Relaxed structures from a DFT study of CHOH adsorbed on Si-terminated NiSi2(111)

They can include metastable forms and reference structures, such as a clean host or a free molecule. Learned potentials proposed many of the starting structures, and made any amorphous part.

A slab (CH2Ni36OSi72), relaxed in rev-vdW-DF2 with the first 54 atoms held:
112
Lattice="11.5344 0 0 -5.7672 9.9891 0 0 0 27.5" pbc="T T F"
Si 0 2.22 6
Si 3.845 2.22 6
Si 7.69 2.22 6
Si -1.922 5.55 6
Si 1.922 5.55 6
Si 5.767 5.55 6
Si -3.845 8.879 6
Si 0 8.879 6
Si 3.845 8.879 6
Ni 1.922 1.11 6.785
Ni 5.767 1.11 6.785
Ni 9.612 1.11 6.785
Ni 0 4.44 6.785
Ni 3.845 4.44 6.785
Ni 7.69 4.44 6.785
Ni -1.922 7.769 6.785
Ni 1.922 7.769 6.785
Ni 5.767 7.769 6.785
Si 0 0 7.57
Si 3.845 0 7.57
Si 7.69 0 7.57
Si -1.922 3.33 7.57
Si 1.922 3.33 7.57
Si 5.767 3.33 7.57
Si -3.845 6.659 7.57
Si 0 6.659 7.57
Si 3.845 6.659 7.57
Si 1.922 1.11 9.139
Si 5.767 1.11 9.139
Si 9.612 1.11 9.139
Si 0 4.44 9.139
Si 3.845 4.44 9.139
Si 7.69 4.44 9.139
Si -1.922 7.769 9.139
Si 1.922 7.769 9.139
Si 5.767 7.769 9.139
Ni 0 0 9.924
Ni 3.845 0 9.924
Ni 7.69 0 9.924
Ni -1.922 3.33 9.924
Ni 1.922 3.33 9.924
Ni 5.767 3.33 9.924
Ni -3.845 6.659 9.924
Ni 0 6.659 9.924
Ni 3.845 6.659 9.924
Si 0 2.22 10.709
Si 3.845 2.22 10.709
Si 7.69 2.22 10.709
Si -1.922 5.55 10.709
Si 1.922 5.55 10.709
Si 5.767 5.55 10.709
Si -3.845 8.879 10.709
Si 0 8.879 10.709
Si 3.845 8.879 10.709
Si -1.891 3.313 12.267
Si 1.958 3.314 12.277
Si 5.797 3.315 12.273
Si -3.813 6.642 12.272
Si 0.043 6.641 12.278
Si 3.88 6.636 12.276
Si -5.734 9.967 12.268
Si -1.886 9.976 12.274
Si 1.954 9.969 12.272
Ni 0.027 2.196 13.044
Ni 3.882 2.207 13.072
Ni 7.724 2.203 13.055
Ni -1.883 5.533 13.055
Ni 1.969 5.525 13.084
Ni 5.802 5.529 13.072
Ni -3.805 8.861 13.061
Ni 0.034 8.862 13.07
Ni 3.883 8.859 13.056
Si 1.958 1.091 13.833
Si 9.641 1.083 13.844
Si 0.038 4.417 13.836
Si 7.734 4.421 13.843
Si 5.807 7.751 13.849
Si 5.807 1.093 13.855
Si 3.893 4.419 13.901
Si -1.885 7.749 13.855
Si 1.964 7.751 13.858
Si -0.008 2.158 15.407
Si 7.741 2.198 15.429
Si -1.854 5.531 15.433
Si 3.9 8.839 15.436
Si -3.78 8.864 15.442
Si 3.902 2.195 15.453
Si 1.993 5.513 15.474
Si 5.817 5.521 15.456
Si 0.054 8.849 15.454
Ni 1.959 1.098 16.129
Ni 0.052 4.396 16.13
Ni 7.764 4.422 16.142
Ni 5.822 1.087 16.16
Ni 9.632 1.062 16.157
Ni 3.92 4.407 16.244
Ni -1.861 7.748 16.163
Ni 1.98 7.731 16.165
Ni 5.834 7.751 16.151
Si -1.855 3.296 16.888
Si 1.91 3.273 16.872
Si 5.882 3.302 16.903
Si -3.782 6.638 16.867
Si 0.047 6.615 16.914
Si 3.924 6.654 16.921
Si 1.963 9.949 16.87
Si -5.715 9.979 16.89
Si -1.888 9.971 16.918
C 2.918 3.748 18.329
H 3.6 1.985 18.72
H 2.771 4.708 18.837
O 3.603 2.888 19.12

A slab (CH2Ni36OSi72), relaxed in rev-vdW-DF2 with the first 54 atoms held:
112
Lattice="11.5344 0 0 -5.7672 9.9891 0 0 0 27.5" pbc="T T F"
Si 0 2.22 6
Si 3.845 2.22 6
Si 7.69 2.22 6
Si -1.922 5.55 6
Si 1.922 5.55 6
Si 5.767 5.55 6
Si -3.845 8.879 6
Si 0 8.879 6
Si 3.845 8.879 6
Ni 1.922 1.11 6.785
Ni 5.767 1.11 6.785
Ni 9.612 1.11 6.785
Ni 0 4.44 6.785
Ni 3.845 4.44 6.785
Ni 7.69 4.44 6.785
Ni -1.922 7.769 6.785
Ni 1.922 7.769 6.785
Ni 5.767 7.769 6.785
Si 0 0 7.57
Si 3.845 0 7.57
Si 7.69 0 7.57
Si -1.922 3.33 7.57
Si 1.922 3.33 7.57
Si 5.767 3.33 7.57
Si -3.845 6.659 7.57
Si 0 6.659 7.57
Si 3.845 6.659 7.57
Si 1.922 1.11 9.139
Si 5.767 1.11 9.139
Si 9.612 1.11 9.139
Si 0 4.44 9.139
Si 3.845 4.44 9.139
Si 7.69 4.44 9.139
Si -1.922 7.769 9.139
Si 1.922 7.769 9.139
Si 5.767 7.769 9.139
Ni 0 0 9.924
Ni 3.845 0 9.924
Ni 7.69 0 9.924
Ni -1.922 3.33 9.924
Ni 1.922 3.33 9.924
Ni 5.767 3.33 9.924
Ni -3.845 6.659 9.924
Ni 0 6.659 9.924
Ni 3.845 6.659 9.924
Si 0 2.22 10.709
Si 3.845 2.22 10.709
Si 7.69 2.22 10.709
Si -1.922 5.55 10.709
Si 1.922 5.55 10.709
Si 5.767 5.55 10.709
Si -3.845 8.879 10.709
Si 0 8.879 10.709
Si 3.845 8.879 10.709
Si -1.887 3.306 12.276
Si 1.952 3.313 12.273
Si 5.809 3.311 12.276
Si -3.814 6.64 12.271
Si 0.034 6.638 12.266
Si 3.882 6.65 12.277
Si -5.738 9.975 12.275
Si -1.892 9.973 12.267
Si 1.96 9.973 12.277
Ni 0.026 8.855 13.042
Ni 0.034 2.2 13.075
Ni 3.883 2.205 13.055
Ni 7.736 2.197 13.081
Ni -1.885 5.529 13.054
Ni 1.961 5.534 13.058
Ni 5.803 5.53 13.066
Ni -3.81 8.862 13.056
Ni 3.883 8.871 13.081
Si 1.965 1.091 13.843
Si 5.804 1.087 13.831
Si 0.041 4.423 13.847
Si -1.893 7.743 13.842
Si 1.959 7.753 13.84
Si 9.659 1.093 13.914
Si 3.882 4.421 13.855
Si 7.731 4.42 13.858
Si 5.806 7.751 13.854
Si 3.914 2.198 15.434
Si -1.867 5.514 15.43
Si 1.992 5.537 15.439
Si 5.823 5.516 15.449
Si -0.009 8.814 15.403
Si -3.796 8.857 15.429
Si 0.047 2.194 15.46
Si 7.755 2.182 15.465
Si 3.898 8.867 15.472
Ni 1.994 1.091 16.141
Ni 5.824 1.058 16.123
Ni 0.072 4.43 16.147
Ni 1.96 7.757 16.138
Ni 3.909 4.417 16.162
Ni 7.749 4.399 16.164
Ni -1.904 7.722 16.156
Ni 5.818 7.742 16.154
Ni 9.679 1.1 16.271
Si -1.835 3.345 16.919
Si 1.988 3.31 16.867
Si 5.817 3.281 16.914
Si -3.806 6.618 16.867
Si 3.882 6.645 16.918
Si 0.052 6.653 16.888
Si -5.654 9.95 16.908
Si 1.91 9.919 16.9
Si -1.853 9.956 16.884
C 8.714 0.642 18.237
H 8.383 1.595 18.678
O 3.662 9.819 19.093
H 9.899 0.377 19.748
